Relaxed point defects in RbGaZn2S4 (C2/c)

Each is one defect in a periodic cell, named by the atoms that it adds and removes. Nearby atoms may have rearranged, and its site needn't be the most stable one. Unless it was free, the lattice is the bulk crystal's, which may come from another functional.

P in place of one S atom (Ga16PRb16S63Zn32, charge -1), relaxed in r2SCAN:
128
Lattice="10.6607 0 -0.0004 0 10.6607 0 -2.6647 0 26.0063" pbc="T T T"
S 2.001 0.661 1.184
S 9.989 3.332 1.209
S 7.323 5.999 1.183
S 4.662 8.662 1.203
Rb 7.331 0.668 1.641
Rb 4.662 3.329 1.618
Rb 1.993 5.992 1.643
Rb 9.991 8.657 1.618
Ga 0.67 1.993 2.568
Ga 8.653 4.674 2.574
Ga 6 7.322 2.556
Ga 3.324 10.001 2.557
S 9.961 0.612 3.723
S 7.276 3.298 3.729
S 2.052 3.359 3.73
S 10.026 6.051 3.733
S 4.68 0.695 3.762
S 4.648 5.963 3.761
S 1.967 8.644 3.762
S 7.357 8.675 3.762
Zn 3.358 7.354 5.124
Zn 5.972 9.97 5.127
Zn 3.289 1.982 5.158
Zn 8.715 2.045 5.16
Zn 0.61 4.605 5.162
Zn 6.037 4.673 5.158
Zn 8.645 7.287 5.16
Zn 0.676 10.033 5.154
S 2.019 6.011 6.442
S 7.311 0.645 6.45
S 4.662 3.33 6.493
P 9.993 3.325 6.502
S -0.665 8.66 6.495
S 4.663 8.662 6.506
S 2.013 0.646 6.554
S 7.311 6.01 6.558
Zn 0.614 2.048 7.84
Zn 6.031 1.985 7.836
Zn 8.715 4.604 7.839
Zn 3.296 4.672 7.837
Zn 0.68 7.288 7.834
Zn 8.653 10.027 7.84
Zn 5.973 7.351 7.875
Zn 3.351 9.973 7.875
S 4.643 0.702 9.239
S 4.681 5.961 9.241
S 7.361 8.643 9.241
S 1.964 8.677 9.238
S -0.633 0.603 9.272
S 2.056 3.297 9.268
S 7.269 3.359 9.268
S -0.701 6.055 9.265
Ga 8.662 1.995 10.421
Ga 0.671 4.672 10.418
Ga 3.327 7.325 10.442
Ga 5.998 10.001 10.439
Rb 1.993 0.671 11.366
Rb 4.664 3.327 11.391
Rb 7.336 5.99 11.365
Rb -0.666 8.659 11.391
S 7.326 0.663 11.804
S -0.663 3.334 11.787
S 2.001 5.999 11.807
S 4.666 8.661 11.795
S 3.329 1.995 14.216
S 5.996 4.664 14.21
S 8.659 7.327 14.215
S 0.667 9.993 14.209
Rb 8.663 1.999 14.553
Rb 0.665 4.66 14.558
Rb 3.332 7.33 14.561
Rb 5.994 9.99 14.566
Ga 1.998 0.659 15.554
Ga 4.665 3.332 15.552
Ga 7.329 5.99 15.554
Ga -0.665 8.663 15.552
S 0.633 2.02 16.764
S 6.031 1.974 16.764
S 8.688 4.625 16.764
S 3.307 4.697 16.763
S 0.701 7.304 16.764
S 5.963 7.349 16.766
S 3.356 9.956 16.765
S 8.638 10.028 16.763
Zn 4.65 0.678 18.123
Zn 2.016 3.312 18.123
Zn -0.68 6.009 18.123
Zn 7.347 8.642 18.123
Zn -0.653 0.652 18.154
Zn 7.312 3.348 18.154
Zn 4.677 5.981 18.155
Zn 1.98 8.679 18.154
S -1.998 2.001 19.507
S 3.331 1.994 19.499
S 0.67 4.664 19.461
S 5.995 4.663 19.543
S 3.332 7.332 19.507
S 8.661 7.324 19.499
S 0.663 9.994 19.543
S 6.001 9.994 19.462
Zn 7.314 0.65 20.855
Zn 2.015 0.68 20.883
Zn 4.644 3.311 20.882
Zn -0.645 3.352 20.855
Zn 1.985 5.979 20.855
Zn 7.345 6.011 20.883
Zn -0.686 8.64 20.882
Zn 4.686 8.682 20.854
S 0.636 1.977 22.239
S 6.028 2.019 22.239
S -2.022 4.629 22.239
S 3.355 4.694 22.241
S 0.697 7.348 22.238
S 5.966 7.308 22.24
S -1.975 10.025 22.24
S 3.309 9.959 22.238
Ga 4.666 0.66 23.452
Ga 1.999 3.332 23.455
Ga -0.665 5.99 23.452
Ga 7.329 8.663 23.455
Rb -1.999 2 24.439
Rb 5.998 4.661 24.434
Rb 3.331 7.331 24.431
Rb 0.669 9.991 24.427
S 3.335 1.995 24.793
S 0.667 4.664 24.798
S -1.995 7.327 24.792
S 5.996 9.993 24.799

P in place of one S atom (Ga16PRb16S63Zn32, charge +1), loosely relaxed in r2SCAN:
128
Lattice="10.6607 0 -0.0004 0 10.6607 0 -2.6647 0 26.0063" pbc="T T T"
S 2.019 0.66 1.188
S 9.993 3.334 1.181
S 7.308 6.002 1.186
S 4.66 8.658 1.198
Rb 9.993 8.658 1.55
Rb 7.321 0.658 1.564
Rb 4.665 3.328 1.563
Rb 2.006 6.003 1.564
Ga 0.67 1.988 2.508
Ga 8.645 4.669 2.508
Ga 5.989 7.332 2.548
Ga 3.341 9.99 2.549
S 9.999 0.611 3.743
S 9.986 6.04 3.737
S 4.693 0.701 3.771
S 2.017 3.328 3.766
S 7.306 3.324 3.769
S 4.635 5.96 3.769
S 1.97 8.628 3.763
S 7.365 8.688 3.762
Zn 8.747 2.04 5.037
Zn 0.581 4.616 5.035
Zn 3.33 7.328 5.123
Zn 6.001 9.991 5.117
Zn 3.311 1.963 5.17
Zn 6.014 4.691 5.167
Zn 8.624 7.31 5.162
Zn 0.698 9.994 5.166
S 7.391 0.718 6.458
S 4.665 3.327 6.494
S 1.935 5.936 6.461
S 4.663 8.664 6.499
S 9.987 8.655 6.497
S 2.007 0.644 6.552
P -0.67 3.331 6.589
S 7.313 6.011 6.555
Zn 0.637 2.003 7.89
Zn 6.024 2 7.853
Zn 3.309 4.656 7.854
Zn 8.691 4.664 7.894
Zn 0.664 7.308 7.86
Zn 5.973 7.349 7.884
Zn 3.348 9.974 7.885
Zn 8.667 10.016 7.861
S 4.65 0.703 9.223
S 4.679 5.956 9.226
S 7.36 8.648 9.226
S 1.966 8.674 9.232
S -0.629 0.606 9.279
S 2.037 3.302 9.258
S 7.286 3.363 9.256
S -0.703 6.063 9.276
Ga 6 10.004 10.448
Ga 8.659 1.994 10.454
Ga 0.661 4.669 10.455
Ga 3.331 7.321 10.45
Rb 2.01 0.656 11.439
Rb 7.317 6.004 11.438
Rb 4.665 3.33 11.451
Rb -0.667 8.658 11.462
S 7.32 0.669 11.803
S -0.665 3.326 11.795
S 2.005 5.993 11.799
S 4.664 8.665 11.784
S 3.331 1.996 14.233
S 5.996 4.663 14.219
S 8.657 7.326 14.234
S 0.667 9.993 14.222
Rb 8.661 1.999 14.604
Rb 0.666 4.66 14.61
Rb 3.332 7.329 14.604
Rb 5.995 9.99 14.612
Ga 1.998 0.658 15.573
Ga 4.667 3.335 15.571
Ga 7.325 5.986 15.574
Ga -0.664 8.663 15.571
S 0.631 2.02 16.773
S 6.034 1.973 16.771
S 8.689 4.622 16.772
S 3.306 4.7 16.771
S 0.704 7.304 16.772
S 5.961 7.352 16.773
S 3.359 9.953 16.772
S 8.638 10.031 16.771
Zn 4.651 0.678 18.125
Zn 2.017 3.312 18.126
Zn -0.68 6.009 18.125
Zn 7.348 8.643 18.125
Zn -0.653 0.652 18.163
Zn 7.309 3.35 18.161
Zn 4.677 5.982 18.162
Zn 1.98 8.68 18.162
S -1.999 2.003 19.508
S 3.332 1.993 19.496
S 0.671 4.665 19.458
S 5.993 4.665 19.547
S 3.333 7.334 19.509
S 8.662 7.324 19.496
S 0.663 9.994 19.548
S 6.002 9.995 19.458
Zn 7.313 0.649 20.847
Zn -0.643 3.354 20.846
Zn 1.984 5.979 20.847
Zn 4.689 8.685 20.847
Zn 2.015 0.684 20.877
Zn 4.642 3.309 20.875
Zn 7.347 6.013 20.877
Zn -0.689 8.64 20.876
S 0.634 1.978 22.233
S 6.027 2.019 22.231
S -2.021 4.628 22.231
S 3.355 4.695 22.233
S 0.696 7.348 22.229
S 5.965 7.307 22.232
S -1.976 10.026 22.233
S 3.309 9.961 22.23
Ga 4.667 0.659 23.435
Ga 1.999 3.333 23.438
Ga -0.664 5.989 23.435
Ga 7.328 8.663 23.436
Rb -1.996 1.997 24.375
Rb 5.998 4.662 24.368
Rb 3.329 7.332 24.375
Rb 0.671 9.988 24.37
S 3.336 1.998 24.78
S 0.666 4.661 24.788
S -1.997 7.326 24.78
S 5.999 9.995 24.787
